Relaxed structures: amorphous SiO2/HfO2 with an oxide layer of 50% Lu and 50% Zr

Each slab has the added oxide between SiO2 below and HfO2 above. Learned potentials melted, quenched and relaxed it. DFT then relaxed only its middle, for up to 12 steps.

A slab (Hf24Lu4O110Si24Zr4), relaxed in r2SCAN:
166
Lattice="10.5 0 0 0 10.5 0 0 0 29" pbc="T T F"
O 2.104 0.169 5.335
O 1.002 2.716 5.272
O 2.278 7.878 5.294
O 9.487 4.816 5.39
O 1.642 5.239 5.401
O 3.65 2.209 5.538
O 10.461 9.365 5.597
Si 0.465 4.179 5.815
Si 2.14 1.703 5.887
Si 1.547 9.244 5.876
O 7.857 9.764 5.943
O 6.905 5.936 6.038
O 4.192 6.049 5.98
Si 2.596 6.413 5.999
O 9.032 7.354 5.98
O 5.622 3.816 6.137
O 6.033 1.217 6.309
Si 8.516 5.862 6.251
Si 9.152 8.893 6.409
Si 4.952 2.414 6.485
Si 5.515 5.344 6.652
Si 6.982 0.121 7.011
O 0.287 3.91 7.405
O 2.01 1.713 7.523
O 1.738 9.137 7.48
O 2.138 6.531 7.554
O 8.753 5.523 7.815
O 6.092 9.52 7.841
O 8.085 0.843 7.995
O 4.447 2.524 8.036
O 9.304 9.105 8.044
O 5.449 5.414 8.288
O 3.814 0.083 8.403
Si 2.284 7.912 8.377
Si 9.769 4.477 8.505
Si 3.244 1.565 8.566
O 3.886 8.082 8.625
Si 4.805 9.402 8.812
Si 8.947 10.349 8.974
O 8.928 3.332 9.29
O 0.206 5.205 9.647
O 1.416 8.057 9.693
O 10.231 0.493 9.8
Si 5.81 5.197 9.826
O 6.414 3.687 9.948
O 2.74 1.871 10.059
O 6.971 6.302 10.189
O 5.207 9.549 10.373
O 8.42 9.605 10.382
Si 7.88 3.364 10.53
O 4.615 5.344 10.907
Si 9.792 10.13 11.134
Si 0.261 5.679 11.2
O 9.479 6.725 11.329
Si 1.643 8.179 11.273
O 7.896 2.025 11.405
Si 7.983 6.127 11.44
O 8.253 4.536 11.579
Si 2.835 1.884 11.707
O 3.028 8.827 11.689
O 1.459 6.662 11.757
O 0.446 9.186 11.79
Si 4.377 9.731 11.766
O 3.993 0.762 12.065
O 3.503 3.307 12.095
O 0.343 4.461 12.227
Si 4.41 4.611 12.376
O 9.308 0.295 12.519
O 1.476 1.504 12.473
O 7.34 6.712 12.781
Si 8.254 1.526 12.909
O 5.876 4.247 13.019
O 5.265 9.195 12.98
O 3.785 5.613 13.479
O 7.04 0.783 13.614
Zr 6.933 8.463 13.739
O 9.221 2.422 13.869
Lu 0.489 0.233 13.989
Zr 0.333 3.989 14.164
O 8.815 8.608 14.492
O 2.369 3.543 14.582
Zr 6.835 4.998 14.584
O 8.985 5.168 14.71
O 1.155 8.819 14.768
O 1.212 5.714 14.901
O 6.184 7.045 14.939
Lu 10.236 7.117 14.965
O 2.195 0.688 15.115
Lu 5.703 0.945 15.275
O 6.848 3.069 15.364
Hf 3.175 5.428 15.351
O 6.683 9.518 15.595
O 9.49 0.421 15.846
O 0.305 2.943 16.004
O 3.44 7.371 16.034
O 5.19 4.967 16.102
O 4.306 9.845 16.095
Hf 2.312 2.395 16.197
Hf 2.377 9.431 16.216
O 4.36 2.259 16.287
Lu 8.769 2.444 16.267
Hf 5.292 8.117 16.491
Hf 8.556 9.312 16.468
O 10.047 7.933 16.905
O 2.537 4.335 17.181
O 6.862 1.375 17.333
Zr 5.704 3.394 17.321
O 7.213 7.785 17.296
O 1.817 0.799 17.596
O 7.695 4.253 17.559
O 1.961 8.475 18.002
O 9.399 1.744 18.53
O 4.976 8.311 18.529
O 8.755 9.482 18.612
O 4.415 3.281 18.891
Hf 0.012 8.069 18.883
Hf 0.707 1.196 19.112
Hf 7.592 1.138 19.199
Hf 2.859 4.335 19.158
Hf 7.116 8.156 19.203
Hf 7.955 5 19.349
O 3.814 6.031 19.285
O 8.998 6.721 19.258
Hf 3.202 7.793 19.414
O 1.329 2.979 19.749
O 6.947 2.973 19.718
O 6.504 6.249 19.758
O 1.266 6.697 19.757
O 0.766 9.83 19.828
O 6.514 10.017 19.814
O 2.538 1.176 21.413
O 7.785 1.172 21.401
O 2.541 4.674 21.42
O 7.788 4.679 21.404
O 2.538 8.169 21.413
O 7.787 8.171 21.408
O 0.014 1.175 21.603
O 5.258 1.165 21.602
O 0.015 4.671 21.607
O 5.264 4.668 21.61
O 0.013 8.172 21.601
O 5.262 8.165 21.608
Hf 1.132 2.923 21.902
Hf 6.375 2.917 21.885
Hf 1.132 6.422 21.898
Hf 6.381 6.418 21.896
Hf 1.129 9.922 21.893
Hf 6.376 9.917 21.891
Hf 3.794 1.164 22.998
Hf 9.041 1.171 22.987
Hf 3.797 4.665 23.003
Hf 9.042 4.671 22.99
Hf 3.794 8.163 22.999
Hf 9.044 8.172 22.99
O 2.502 2.916 23.377
O 4.946 2.911 23.421
O 7.75 2.924 23.353
O 10.19 2.92 23.423
O 2.502 6.423 23.375
O 4.946 6.413 23.426
O 7.752 6.423 23.369
O 10.191 6.423 23.417
O 2.502 9.921 23.365
O 4.945 9.914 23.423
O 7.75 9.927 23.359
O 10.191 9.922 23.416

A slab (Hf24Lu4O110Si24Zr4), relaxed in r2SCAN:
166
Lattice="10.5 0 0 0 10.5 0 0 0 29" pbc="T T F"
O 3.56 4.599 5.115
O 1.228 3.155 5.318
O 5.62 2.829 5.442
O 6.222 5.467 5.369
O 1.014 5.761 5.468
O 0.452 0.403 5.713
O 6.392 0.08 5.826
Si 5.069 4.354 5.762
Si 2.032 4.522 5.767
O 8.871 6.285 5.783
O 6.923 8.059 5.891
O 0.21 8.219 5.973
Si 7.275 6.494 6.124
Si 0.953 1.858 6.279
Si 10.4 6.647 6.269
Si 6.131 1.59 6.394
Si 10.399 9.663 6.646
Si 7.186 9.444 6.705
O 8.786 9.761 6.816
O 2.431 1.623 6.889
O 7.603 1.926 6.953
O 10.278 2.245 7.333
O 4.848 4.446 7.369
O 2.263 4.556 7.379
O 5.017 1.381 7.547
O 8.531 4.134 7.708
O 7.056 6.276 7.716
Si 8.781 2.547 7.84
O 0.083 6.417 7.88
Si 3.51 1.493 8.081
O 0.661 9.747 8.091
O 6.623 9.384 8.24
Si 3.548 4.322 8.338
Si 7.683 5.137 8.647
O 3.064 0.186 8.89
O 3.448 2.837 8.985
O 8.811 2.176 9.408
Si 10.403 5.863 9.403
Si 1.544 10.23 9.374
O 6.496 4.435 9.515
O 0.802 4.593 9.75
O 3.883 5.202 9.665
O 8.781 5.716 9.685
Si 7.049 9.897 9.739
O 8.689 10.114 9.733
O 0.582 0.886 9.992
O 6.384 0.827 10.214
Si 9.46 0.942 10.243
O 0.279 7.024 10.491
Si 5.288 4.784 10.557
O 1.899 9.242 10.633
O 6.646 8.735 10.731
O 4.723 3.414 11.248
Lu 2.233 4.037 11.166
O 5.736 5.857 11.605
O 9.223 1.085 11.814
Zr 5.531 1.636 11.82
O 4.638 10.374 12.004
Si 10.404 6.96 12.061
Lu 6.974 7.4 12.163
Si 2.005 9.116 12.238
O 2.872 5.543 12.408
O 1.548 2.575 12.45
O 8.983 7.443 12.492
O 0.137 5.396 12.577
O 1.049 7.914 12.784
O 3.376 8.416 12.926
O 1.87 0.02 13.004
O 8.952 3.379 12.977
O 7 1.669 13.111
Si 8.637 1.779 13.149
Si 4.641 9.442 13.265
Si 2.263 1.571 13.441
O 3.884 1.888 13.509
Si 9.878 4.477 13.677
O 5.882 8.483 13.662
Zr 2.818 6.461 14.008
O 9.286 1.093 14.433
O 8.934 5.433 14.655
O 0.331 3.771 14.782
O 4.458 10.104 14.754
O 1.92 1.633 15.082
O 1.151 6.431 15.126
O 4.659 6.651 15.109
O 3.115 4.586 15.16
Lu 4.161 1.681 15.668
Zr 5.385 8.513 15.815
O 5.521 3.57 15.955
Lu 10.47 0.967 16.076
Si 9.028 4.822 16.145
O 7.294 8.697 16.098
O 8.581 3.252 16.21
O 2.701 8.384 16.249
Hf 1.559 3.918 16.329
O 10.338 9.263 16.356
Hf 4.428 5.248 16.547
Zr 0.862 7.528 16.703
O 10.351 5.18 17.081
O 7.84 5.456 17.129
O 3.107 2.725 17.23
Hf 6.946 3.514 17.341
O 4.918 10.201 17.276
O 2.545 5.412 17.485
Hf 8.572 9.109 17.478
O 4.949 7.289 17.559
O 0.566 2.561 17.687
O 8.917 0.616 17.765
O 2.111 0.189 18.023
O 9.521 7.466 18.081
Hf 3.167 9.083 18.059
O 5.946 2.104 18.394
O 5.521 4.663 18.392
O 1.843 7.656 18.623
O 7.011 8.981 18.888
Hf 2.095 1.93 18.954
O 8.449 3.666 19.001
Hf 9.058 5.697 18.985
Hf 5.764 0.122 19.137
Hf 9.157 1.838 19.378
Hf 2.267 5.805 19.425
Hf 5.732 7.393 19.445
O 3.036 3.791 19.598
O 4.501 9.073 19.635
Hf 4.921 3.276 19.766
O 4.063 1.321 19.887
O 0.34 5.66 19.945
O 7.4 6.291 19.937
O 7.479 0.931 20.042
O 0.441 1.25 19.997
O 4.087 6.279 20.048
O 2.176 2.346 21.635
O 5.679 2.349 21.632
O 9.17 2.352 21.636
O 2.192 7.595 21.628
O 5.686 7.598 21.628
O 9.178 7.6 21.635
O 2.185 5.068 21.828
O 5.685 5.07 21.83
O 9.184 5.074 21.838
O 2.181 10.32 21.824
O 5.685 10.323 21.823
O 9.183 10.322 21.826
Hf 0.432 0.936 22.117
Hf 3.933 0.937 22.113
Hf 7.433 0.941 22.115
Hf 0.437 6.183 22.118
Hf 3.936 6.186 22.114
Hf 7.433 6.189 22.12
Hf 2.182 3.599 23.22
Hf 5.681 3.6 23.22
Hf 9.18 3.6 23.225
Hf 2.187 8.848 23.213
Hf 5.686 8.851 23.212
Hf 9.184 8.852 23.218
O 0.426 2.304 23.591
O 3.932 2.306 23.587
O 7.426 2.307 23.593
O 0.436 4.746 23.65
O 3.93 4.749 23.646
O 7.431 4.75 23.65
O 0.442 7.554 23.584
O 3.94 7.556 23.586
O 7.43 7.559 23.592
O 0.434 9.995 23.643
O 3.934 9.999 23.638
O 7.436 10.001 23.64

A slab (Hf24Lu4O110Si24Zr4), relaxed in r2SCAN:
166
Lattice="10.5 0 0 0 10.5 0 0 0 29" pbc="T T F"
O 8.038 7.598 5.254
O 1.297 8.131 5.34
O 9.515 9.741 5.277
O 1.598 0.231 5.504
O 1.614 5.299 5.457
O 8.597 4.931 5.64
O 6.602 9.758 5.733
O 2.584 2.646 5.754
Si 0.568 9.525 5.838
Si 8.099 9.102 5.884
O 4.185 0.449 6.215
Si 8.619 6.443 6.218
Si 1.216 6.733 6.181
Si 2.69 1.112 6.337
O 0.085 3.268 6.252
Si 1.607 3.85 6.262
O 10.165 6.702 6.62
Si 9.147 3.828 6.716
O 7.977 2.748 6.882
Si 5.559 10.349 6.873
O 2.138 6.81 7.516
O 8.351 9.051 7.496
O 0.426 9.484 7.464
O 6.371 1.012 7.62
O 7.773 6.522 7.591
O 2.039 4.202 7.78
O 2.243 1.185 7.906
O 9.152 0.88 8.082
Si 7.746 1.691 8.077
O 5.19 9.317 8.105
O 9.245 4.48 8.224
Si 9.56 9.828 8.252
Si 2.451 5.575 8.528
Si 8.066 5.465 8.772
O 4.051 5.562 8.774
O 6.657 4.666 8.851
Si 2.228 0.953 9.528
O 7.505 2.239 9.576
Si 4.758 9.77 9.638
Si 5.303 5.056 9.677
O 9.541 9.101 9.66
O 3.217 10.185 9.716
O 1.695 5.84 9.906
O 5.601 0.55 10.18
O 2.751 2.312 10.247
O 8.699 5.944 10.197
O 0.805 0.612 10.286
O 5.903 6.234 10.589
Si 6.873 1.333 10.745
O 4.756 3.882 10.655
O 5.029 8.608 10.713
Si 8.788 9.283 11.049
O 8.088 0.248 11.142
O 7.595 8.229 11.167
Si 6.102 7.613 11.35
Si 3.444 3.225 11.382
Si 1.882 5.97 11.513
Si 9.344 5.596 11.64
Si 0.598 0.255 11.916
O 2.438 4.447 11.94
O 9.516 4.051 11.979
O 0.315 6.266 11.988
O 2.86 7.089 12.073
O 10.104 9.334 12.052
O 6.743 1.99 12.186
O 2.03 10.459 12.492
O 10.147 1.351 12.706
O 3.808 2.454 12.747
O 8.406 6.312 12.805
O 5.934 7.201 12.931
Hf 8.106 1.049 13.316
O 4.941 9.537 13.641
O 8.143 9.564 13.685
Hf 10.145 3.571 13.821
Si 7.08 6.348 13.823
Lu 3.377 0.545 13.979
Zr 3.442 7.644 14.001
Lu 9.645 8.057 14.147
Lu 3.486 3.845 14.453
O 6.463 5.084 14.522
O 3.208 5.893 14.539
O 1.329 8.024 14.451
O 8.635 2.568 14.551
O 1.378 3.232 14.659
O 6.882 0.807 14.947
O 7.657 7.413 14.925
Zr 6.38 9.211 14.941
O 9.746 5.134 14.955
O 1.378 0.431 15.106
O 3.406 1.96 15.562
O 5.084 7.503 15.629
O 3.414 9.321 15.604
Hf 1.496 9.184 16.048
O 9.873 9.169 16.165
O 4.457 4.124 16.334
Zr 7.773 1.946 16.412
Hf 1.579 2.009 16.38
O 9.793 1.55 16.709
Lu 6.022 5.654 16.666
O 6.014 9.665 16.939
Zr 9.551 5.149 16.971
O 7.714 3.811 17.137
O 5.738 1.872 17.33
O 0.84 3.784 17.333
O 0.229 6.604 17.446
Hf 4.406 8.51 17.368
Si 4.619 3.07 17.578
O 7.988 6.348 17.579
O 1.286 0.259 17.704
O 2.343 8.142 17.728
Hf 9.725 10.249 17.809
O 7.943 0.551 17.997
O 3.222 2.384 18.173
O 5.59 7.215 18.239
O 5.446 4.153 18.517
O 4.171 10.18 18.769
Hf 6.112 0.404 18.858
O 9.441 8.485 18.93
O 9.389 4.226 19.05
Hf 0.873 7.546 19.06
Hf 7.471 7.48 19.225
Hf 0.803 3.909 19.296
Hf 7.329 3.922 19.331
Hf 2.458 0.508 19.416
O 6.652 9.225 19.816
O 1.182 2.06 19.89
O 6.599 2.119 19.881
O 1.277 5.761 19.866
O 1.371 9.381 19.885
O 6.93 5.73 19.982
O 2.674 0.46 21.535
O 7.924 0.459 21.539
O 2.671 3.959 21.537
O 7.923 3.959 21.541
O 2.674 7.459 21.533
O 7.925 7.458 21.539
O 0.145 0.459 21.727
O 5.396 0.459 21.731
O 0.144 3.96 21.731
O 5.394 3.957 21.731
O 0.145 7.46 21.73
O 5.398 7.458 21.73
Hf 1.26 2.211 22.018
Hf 6.511 2.209 22.023
Hf 1.259 5.711 22.017
Hf 6.51 5.707 22.021
Hf 1.261 9.209 22.016
Hf 6.512 9.209 22.021
Hf 3.924 0.458 23.121
Hf 9.176 0.458 23.122
Hf 3.923 3.957 23.121
Hf 9.174 3.958 23.125
Hf 3.924 7.458 23.118
Hf 9.175 7.459 23.123
O 2.628 2.211 23.493
O 5.07 2.208 23.548
O 7.88 2.211 23.498
O 10.322 2.207 23.545
O 2.627 5.714 23.492
O 5.069 5.707 23.543
O 7.878 5.71 23.497
O 10.321 5.71 23.546
O 2.629 9.212 23.491
O 5.071 9.207 23.544
O 7.879 9.212 23.496
O 10.322 9.209 23.544

A slab (Hf24Lu4O110Si24Zr4), relaxed in r2SCAN:
166
Lattice="10.5 0 0 0 10.5 0 0 0 29" pbc="T T F"
O 6.117 7.909 5.237
O 3.55 8.438 5.176
O 8.722 7.001 5.408
O 0.806 8.001 5.37
O 2.307 5.9 5.617
O 5.354 0.035 5.835
Si 2.321 7.546 5.798
O 6.654 5.325 5.878
Si 4.986 8.916 5.862
Si 7.18 6.887 5.968
O 6.625 2.439 6.239
Si 10.06 7.42 6.274
O 7.717 10.283 6.704
Si 6.469 0.862 6.76
O 0.992 3.598 6.811
Si 6.401 3.985 6.821
Si 1.484 5.181 6.865
O 0.138 6.085 7.035
O 9.618 8.591 7.326
O 4.889 4.062 7.39
O 2.421 7.739 7.413
O 7.299 7.582 7.454
O 4.834 8.659 7.469
Si 8.091 9.01 7.691
O 7.447 4.266 8.02
Si 1.266 2.675 8.146
O 2.571 5.163 8.091
O 0.709 1.144 8.258
O 2.889 2.609 8.337
Si 3.432 8.661 8.263
O 2.777 10.134 8.256
O 6.251 1.048 8.385
Si 3.678 4.028 8.457
O 7.811 9.473 9.185
Si 1.779 0.382 9.342
O 0.752 3.561 9.447
Si 7.501 4.68 9.575
O 3.817 7.871 9.573
Si 6.881 0.215 9.658
O 9.062 4.847 9.902
O 6.795 6.08 10.03
O 3.901 3.887 10.067
O 2.471 1.41 10.421
O 6.816 3.534 10.447
O 1.034 9.84 10.361
O 7.906 1.114 10.511
Si 10.252 4.058 10.611
O 5.693 10.099 10.559
Si 3.544 7.345 11.046
Si 3.34 2.657 11.061
O 2.048 6.834 11.099
O 9.82 2.718 11.406
O 4.564 6.167 11.453
Si 6.18 6.362 11.506
O 4.694 2.033 11.674
Si 8.86 1.463 11.78
O 0.246 5.165 11.756
O 6.435 7.925 11.907
Si 5.414 9.221 11.892
Si 0.544 9.707 11.924
O 3.895 8.637 11.954
O 9.742 0.157 12.168
Hf 6.259 3.023 12.243
Si 0.882 6.663 12.187
O 0.129 8.122 12.184
O 2.499 3.362 12.268
O 6.703 5.209 12.561
O 7.811 1.96 12.926
O 1.677 10.2 12.997
O 5.525 10.167 13.175
O 1.43 6.262 13.647
Zr 1.583 4.229 13.804
O 5.322 3.487 14.015
O 0.153 2.974 14.306
O 5.405 6.801 14.591
Si 2.139 10.33 14.564
Hf 6.307 5.101 14.666
O 7.875 9.693 14.77
O 2.942 9.005 15.03
Zr 6.04 10.061 15.043
O 2.939 1.135 15.183
O 8.107 4.565 15.222
O 0.725 0.024 15.409
O 2.677 4.295 15.471
Lu 4.287 2.775 15.796
Zr 9.424 3.198 15.794
O 9.558 7.766 15.768
Lu 4.016 7.47 15.884
O 10.495 5.106 16.034
Hf 9.417 9.803 15.964
O 5.973 1.26 16.108
O 8.807 1.278 16.337
O 5.619 4.447 16.503
Si 9.732 6.419 16.58
O 5.574 8.784 16.554
Lu 1.558 1.075 17.35
O 0.332 2.896 17.417
Lu 1.684 4.652 17.549
O 8.463 6.172 17.634
O 3.059 2.826 17.713
O 3.016 6.72 17.733
O 0.23 9.71 17.729
O 8.193 9.785 17.748
Hf 7.186 1.322 17.783
O 8.254 3.218 17.844
O 0.361 6.726 17.787
O 2.867 9.864 17.919
O 5.865 6.582 18.053
Hf 6.744 4.672 18.211
Hf 6.647 8.448 18.332
Zr 1.591 8.277 18.365
O 5.841 2.678 18.518
O 5.879 10.432 18.674
Hf 9.691 2.916 19.318
O 0.265 1.178 19.375
Hf 4.098 3.106 19.443
O 0.164 4.689 19.379
Hf 4.278 6.472 19.424
Hf 9.543 9.991 19.424
Hf 9.533 6.384 19.494
Hf 4.125 9.982 19.475
O 8.218 1.223 19.735
O 2.879 4.777 19.744
O 5.364 4.78 19.691
O 0.17 8.237 19.823
O 8.113 8.179 19.817
O 5.284 8.262 19.768
O 3.259 1.27 19.933
O 8.11 4.866 19.908
O 2.857 8.216 19.94
O 9.311 6.498 21.549
O 4.064 9.993 21.546
O 9.317 9.995 21.549
O 4.061 3.004 21.552
O 9.31 3.001 21.55
O 4.062 6.493 21.55
O 1.531 2.996 21.741
O 6.782 2.998 21.744
O 1.532 6.495 21.741
O 6.783 6.496 21.746
O 1.537 9.996 21.748
O 6.787 9.995 21.738
Hf 2.648 1.248 22.031
Hf 7.9 1.248 22.026
Hf 2.652 4.747 22.032
Hf 7.901 4.747 22.032
Hf 2.651 8.245 22.028
Hf 7.903 8.245 22.032
Hf 0.062 2.997 23.135
Hf 5.314 2.996 23.137
Hf 0.065 6.495 23.135
Hf 5.314 6.494 23.138
Hf 0.064 9.995 23.137
Hf 5.316 9.994 23.13
O 4.017 1.249 23.501
O 9.265 1.25 23.503
O 4.018 4.753 23.511
O 9.269 4.753 23.508
O 4.021 8.247 23.5
O 9.271 8.248 23.507
O 1.208 1.248 23.559
O 6.458 1.243 23.551
O 1.212 4.744 23.558
O 6.462 4.743 23.562
O 1.213 8.244 23.558
O 6.463 8.248 23.558

A slab (Hf24Lu4O110Si24Zr4), relaxed in r2SCAN:
166
Lattice="10.5 0 0 0 10.5 0 0 0 29" pbc="T T F"
O 10.174 3.996 5.154
O 0.719 6.55 5.221
O 10.313 9.225 5.314
O 9.475 1.37 5.545
O 7.575 3.194 5.455
O 2.319 4.42 5.532
O 6.128 1.006 5.631
O 4.923 3.544 5.806
Si 0.816 5 5.786
Si 9.132 2.937 5.862
Si 0.765 8.012 5.925
O 2.261 8.677 5.985
Si 6.217 2.586 6.133
O 4.152 6.164 6.074
Si 10.264 0.127 6.199
O 5.412 8.695 6.208
Si 3.755 4.588 6.305
O 3.888 0.28 6.385
O 1.303 0.606 6.415
Si 5.433 10.312 6.526
Si 2.505 10.096 6.787
Si 4.936 7.294 6.951
O 0.504 5.069 7.384
O 6.242 6.45 7.398
O 9.269 3.171 7.466
O 0.287 7.834 7.47
O 9.679 10.195 7.661
O 6.409 2.52 7.758
O 8.171 8.088 7.819
O 3.454 4.271 7.869
O 6.099 10.469 8.009
Si 9.619 8.668 8.219
Si 9.75 4.507 8.251
O 4.032 7.667 8.255
O 8.523 5.543 8.377
Si 7.463 6.754 8.391
O 2.544 9.824 8.38
Si 6.594 1.3 8.819
Si 3.307 8.7 9.247
O 8.13 1.541 9.356
Si 3.643 4.487 9.454
O 9.781 3.816 9.731
O 6.801 7.133 9.806
O 9.847 8.612 9.839
O 2.291 5.185 10.013
O 4.992 5.259 10.041
O 2.251 7.87 10.119
O 5.76 1.18 10.197
O 4.144 3.109 10.212
O 4.339 9.398 10.216
Si 8.593 2.807 10.287
O 7.128 3.669 10.474
Si 5.52 3.875 10.806
Si 1.932 6.498 10.887
Si 5.365 10.335 11.035
O 6.733 9.443 11.127
O 0.359 6.579 11.222
Si 6.934 7.824 11.259
Si 9.888 7.899 11.318
O 8.424 7.353 11.683
O 9.008 2.45 11.781
O 2.828 6.487 12.235
O 4.598 0.284 12.356
O 5.583 3.739 12.42
O 5.992 7.32 12.454
O 10.27 8.777 12.623
Lu 7.664 3.354 13.06
Si 3.113 5.995 13.719
Lu 3.239 10.472 13.834
O 2.876 4.429 14.094
O 6.567 9.64 14.055
O 6.955 1.829 14.214
O 4.625 6.105 14.298
Zr 5.941 7.81 14.407
Lu 4.92 3.788 14.496
Zr 9.836 8.81 14.604
O 6.97 4.685 14.676
O 1.406 9.557 14.65
O 2.178 6.766 14.822
O 8.278 7.408 14.793
Si 7.176 0.373 14.894
O 4.05 8.861 14.935
O 3.238 1.687 15.096
O 8.745 10.414 15.145
O 9.552 4.42 15.903
Zr 8.042 5.704 15.97
Zr 2.314 8.475 16.078
O 6.232 0.473 16.243
O 0.226 7.717 16.22
Lu 2.576 5.178 16.269
Si 2.273 1.949 16.375
O 1.499 3.373 16.447
O 6.189 7.228 16.443
O 1.087 0.894 16.642
O 4.408 4.092 16.582
O 3.156 6.957 17.448
O 3.352 1.782 17.685
Hf 10.291 3.959 17.69
O 7.093 4.773 17.678
O 3.862 9.362 17.709
Hf 5.127 0.499 17.81
O 9.091 2.179 17.877
O 9.244 5.962 17.924
O 1.335 9.189 17.902
Hf 5.206 7.697 18.084
O 9.312 9.269 18.127
O 1.306 5.361 18.211
Hf 10.481 0.577 18.263
Hf 5.361 3.98 18.344
Hf 0.05 7.539 18.28
O 6.134 2.036 18.646
O 6.244 9.62 18.7
O 0.862 2.553 18.838
O 4.809 5.811 18.801
O 6.837 7.352 19.321
Hf 2.857 5.989 19.443
Hf 7.939 2.431 19.531
Hf 7.886 5.649 19.492
Hf 2.627 9.266 19.493
Hf 2.568 2.065 19.609
Hf 7.954 9.098 19.565
O 1.323 0.348 19.802
O 3.596 3.889 19.792
O 9.274 4.033 19.845
O 1.482 7.508 19.761
O 3.946 0.488 19.935
O 8.879 0.563 19.967
O 6.683 4.074 20.033
O 9.249 7.477 20.02
O 4.001 7.747 20.002
O 2.794 2.282 21.645
O 2.785 5.768 21.648
O 2.792 9.272 21.647
O 8.044 9.272 21.648
O 8.045 2.284 21.65
O 8.035 5.768 21.65
O 0.068 2.274 21.84
O 5.319 2.277 21.843
O 0.062 5.77 21.845
O 5.311 5.776 21.849
O 0.069 9.269 21.837
O 5.314 9.273 21.844
Hf 4.204 0.526 22.132
Hf 9.455 0.521 22.13
Hf 4.198 4.025 22.135
Hf 9.445 4.021 22.136
Hf 4.198 7.523 22.136
Hf 9.45 7.519 22.133
Hf 1.536 2.273 23.228
Hf 6.787 2.276 23.233
Hf 1.531 5.769 23.232
Hf 6.782 5.774 23.236
Hf 1.535 9.269 23.228
Hf 6.785 9.273 23.23
O 2.826 0.525 23.596
O 8.078 0.526 23.597
O 2.822 4.022 23.606
O 8.072 4.025 23.611
O 2.823 7.521 23.603
O 8.075 7.521 23.601
O 0.387 0.519 23.655
O 5.638 0.525 23.658
O 0.381 4.02 23.662
O 5.631 4.025 23.664
O 0.383 7.522 23.66
O 5.633 7.528 23.666
